Relaxed structures: Cc Cu2SnS3(010) on F-43m AlP(110)

1 cell of Cu2SnS3(010) on 2 of AlP(110), with [100] along [1-1-2]; the film is strained by +1.3% and +0.9% in the plane and −0.9% along its normal. The learned potential PET-MAD placed the film on the substrate, for up to three pairs of terminations. DFT then relaxed up to 6 Å on each side of the interface, with the rest of the substrate held and the rest of the film rigid, and the same atoms of each slab alone.

The strained slab of Cc Cu2SnS3(010) alone (16 Cu, 24 S and 8 Sn atoms), relaxed in r2SCAN+rVV10:
48
Lattice="3.8633 5.4636 0 -3.8633 5.4636 0 0 0 34.56" pbc="T T F"
S 0.139 1.104 6.702
S -0.069 6.552 6.768
Cu -1.906 7.612 7.398
Sn 1.977 7.56 7.457
S 1.935 4.022 8.646
Cu -0.039 10.823 8.642
Cu -0.011 5.261 8.66
S -1.964 4.052 8.848
Sn -2.045 7.999 10.537
S -0.115 1.091 10.639
S 0.076 6.649 10.582
Cu 1.973 8.036 10.606
Cu 0.045 10.736 12.521
S -2.044 3.812 12.56
S 2.022 3.908 12.619
Sn -0.112 5.251 12.653
S -0.019 1.246 14.312
Cu -1.954 7.946 14.45
Cu 1.909 7.946 14.422
S -0.019 6.711 14.56
Sn -0.115 10.711 16.22
S 1.816 3.811 16.311
S -1.84 3.91 16.252
Cu 0.041 5.273 16.35
S -0.112 6.544 18.243
Cu -1.887 8.004 18.204
S 0.091 1.176 18.302
Sn 1.819 7.982 18.336
S 1.912 3.978 19.995
Cu -0.022 5.214 20.105
Cu -0.023 10.678 20.132
S -1.95 3.979 20.243
S 0.092 6.642 21.935
Sn -2.046 7.979 21.903
S -0.115 1.079 21.994
Cu 1.973 8.005 22.032
S -2.04 3.829 23.905
S 2.009 3.914 23.975
Sn -0.11 5.276 24.023
Cu 0.036 10.751 23.955
S -0.03 1.338 25.695
S 0.003 6.752 25.916
Cu -1.94 8.017 25.892
Cu 1.89 8.116 25.894
Cu 0.053 4.869 27.144
Sn 0.066 10.315 27.09
S 1.903 3.831 27.8
S -1.788 3.847 27.856

The interface (20 Al, 16 Cu, 20 P, 24 S and 8 Sn atoms), relaxed in r2SCAN+rVV10:
88
Lattice="3.8633 5.4636 0 -3.8633 5.4636 0 0 0 56" pbc="T T F"
P -0.005 1.223 6.694
P -0.005 6.686 6.694
Al -1.936 7.79 7.301
Al 1.927 7.79 7.301
Al -0.001 0.003 8.716
Al -0.001 5.466 8.716
P -1.934 4.099 8.81
P 1.93 4.099 8.81
P 0 1.342 10.709
P 0 6.806 10.709
Al -1.93 8.181 10.748
Al 1.933 8.181 10.748
Al 0 0 12.656
P -1.932 4.098 12.656
P 1.932 4.098 12.656
Al 0 5.464 12.656
P 0 1.366 14.587
Al -1.932 2.732 14.587
Al 1.932 2.732 14.587
P 0 6.83 14.587
Al 0 0 16.519
P -1.932 4.098 16.519
P 1.932 4.098 16.519
Al 0 5.464 16.519
P 0 1.366 18.451
Al -1.932 2.732 18.451
Al 1.932 2.732 18.451
P 0 6.83 18.451
P -1.932 4.091 20.381
P 1.93 4.078 20.404
Al 0.003 5.459 20.384
Al -0.005 10.917 20.362
P -0.001 1.388 22.299
P -0.013 6.824 22.32
Al 1.91 8.186 22.32
Al 1.939 2.76 22.4
Al -0.065 10.568 23.823
Al 0.065 5.356 24.166
P -1.915 4.055 24.265
P 1.92 3.96 24.426
S -0.078 6.706 26.074
Cu 1.408 8.337 26.058
Sn 0.007 5.154 27.922
S 2.082 3.763 27.975
S -1.924 3.67 28.073
Cu 0.11 10.264 28.602
S -0.082 1.017 30.015
S 0.119 6.508 30.038
Cu 1.964 7.883 29.979
Sn -1.982 7.9 30.056
S -1.892 3.874 31.755
Cu 0.036 5.099 31.879
Cu 0.036 10.563 31.852
S 1.972 3.864 31.989
Sn 1.876 7.864 33.649
S 0.15 1.063 33.681
S -0.057 6.428 33.741
Cu -1.832 7.89 33.779
Cu 0.104 5.157 35.633
S 1.878 3.697 35.672
S -1.782 3.793 35.731
Sn -0.054 10.599 35.765
S 0.039 6.595 37.424
Cu -1.895 7.831 37.535
Cu 1.967 7.831 37.562
S 0.04 1.133 37.672
Sn -0.056 5.133 39.332
S -1.988 3.696 39.423
S 2.082 3.795 39.364
Cu 0.1 10.622 39.462
Cu 2.035 7.889 41.316
S -0.054 0.965 41.355
S 0.149 6.525 41.414
Sn -1.985 7.868 41.448
S -1.893 3.863 43.107
Cu 0.036 5.099 43.245
Cu 0.036 10.563 43.217
S 1.972 3.864 43.355
S -0.097 6.516 45.048
Sn 1.905 7.87 45.027
S 0.136 1.008 45.08
Cu -1.927 7.895 45.14
Cu 0.01 4.854 46.475
S 1.925 3.828 46.969
S -1.76 3.678 47.127
Sn 0.101 10.621 47.269
Cu 1.363 2.32 48.343
S 0.306 0.789 49.322

The strained slab of Cc Cu2SnS3(010) alone (16 Cu, 24 S and 8 Sn atoms), relaxed in r2SCAN+rVV10:
48
Lattice="3.8633 5.4636 0 -3.8633 5.4636 0 0 0 38.4" pbc="T T F"
S 0.268 6.302 7.416
Cu 1.336 7.806 8.425
Sn 0.096 5.204 9.475
S 2.104 3.718 9.623
S -1.934 3.856 9.78
Cu 0.024 10.345 10.291
Cu 1.904 7.933 11.612
S -0.124 1.08 11.702
S 0.123 6.487 11.668
Sn -1.973 7.885 11.713
S -1.901 3.896 13.412
Cu 0.034 5.106 13.523
Cu 0.035 10.57 13.496
S 1.97 3.871 13.633
S 0.149 1.07 15.326
Sn 1.874 7.871 15.294
S -0.058 6.435 15.385
Cu -1.833 7.897 15.423
S 1.877 3.704 17.316
Cu 0.102 5.164 17.277
S -1.784 3.8 17.375
Sn -0.055 10.606 17.409
S 0.038 6.601 19.069
Cu -1.897 7.838 19.179
Cu 1.966 7.838 19.206
S 0.038 1.139 19.316
S 2.08 3.802 21.008
Sn -0.057 5.139 20.976
S -1.99 3.703 21.068
Cu 0.099 10.629 21.106
S -0.055 0.972 22.999
Cu 2.034 7.896 22.96
S 0.148 6.532 23.058
Sn -1.987 7.874 23.092
S -1.894 3.87 24.751
Cu 0.034 5.106 24.889
Cu 0.035 10.57 24.861
S 1.97 3.871 24.999
S 0.135 1.015 26.724
S -0.098 6.522 26.692
Sn 1.904 7.877 26.671
Cu -1.928 7.902 26.785
Cu 0.009 4.861 28.119
S 1.924 3.834 28.613
S -1.761 3.684 28.771
Sn 0.1 10.628 28.913
Cu 1.362 2.327 29.987
S 0.304 0.796 30.967
